Crystal record: Fr2K2Br3Cl (Pm)

This crystal was modelled from FrKI2 (R-3m; itself a constructed crystal) by replacing I by Cl, then replacing 75% of the Cl by Br in an ordered pattern.

How was it computed?
We optimised the atoms and lattice with plane-wave r2SCAN in our DFT code, keeping the symmetry. For comparison we relaxed it with the hybrid HSE06 (VASP) and PBEsol (our DFT code).

Computing times, on virtual CPUs of a shared AMD EPYC server
Method | k-points | One run
r2SCAN (our DFT code) | 6×4×4 | 2.1 min on 1 CPU
PBEsol (our DFT code) | 6×4×4 | 1.9 min on 1 CPU
HSE06 (VASP) | 3×2×2 | not given
One run is the wall time to compute the 8-atom cell from scratch, at fixed geometry with those k-points, plus any analysis of its bands, orbitals and charges, which differs between methods. Semilocal runs correct the energies, forces and stresses of HSE06 (VASP) for a coarse k-mesh, and a single run's time leaves them out.

The formation energy's elemental references include the Br2 molecule. The HSE06 k-mesh is coarse, which can put its gap about 0.05 eV off.

Where are the atoms?
data_Fr2K2Br3Cl
_symmetry_space_group_name_H-M 'Pm'
_symmetry_Int_Tables_number 6
_cell_length_a 8.438
_cell_length_b 4.869
_cell_length_c 8.658
_cell_angle_alpha 90
_cell_angle_beta 108.93
_cell_angle_gamma 90
loop_
_atom_site_label
_atom_site_fract_x
_atom_site_fract_y
_atom_site_fract_z
K1 0.9921 0.5 0.4929
K2 0.5046 0 0.4959
Cl1 0.7609 0 0.2828
Br1 0.2611 0.5 0.2837
Br2 0.2393 0 0.7187
Br3 0.7383 0.5 0.7143
Fr1 0.9952 0 0.0037
Fr2 0.5085 0.5 0.008

What does the calculation predict?
Method | Band gap (eV) | Formation energy (eV/atom) | Volume per atom (Å³) | Mean static permittivity
r2SCAN | 4.63 | −2.075 | 42.05 | 5.5
HSE06 | 5.21 | −1.917 | 42.88 | n/a
PBEsol | 4.03 | −1.848 | 40.47 | 6.1

In r2SCAN the gap is direct in this ordered cell; the valence edge is mainly Br p.

What is known of its stability?
At 0 K, r2SCAN finds no imaginary vibration at the zone centre. Its r2SCAN energy of mixing from FrKCl2 and FrKBr2 in the R-3m structure is +3 meV/atom.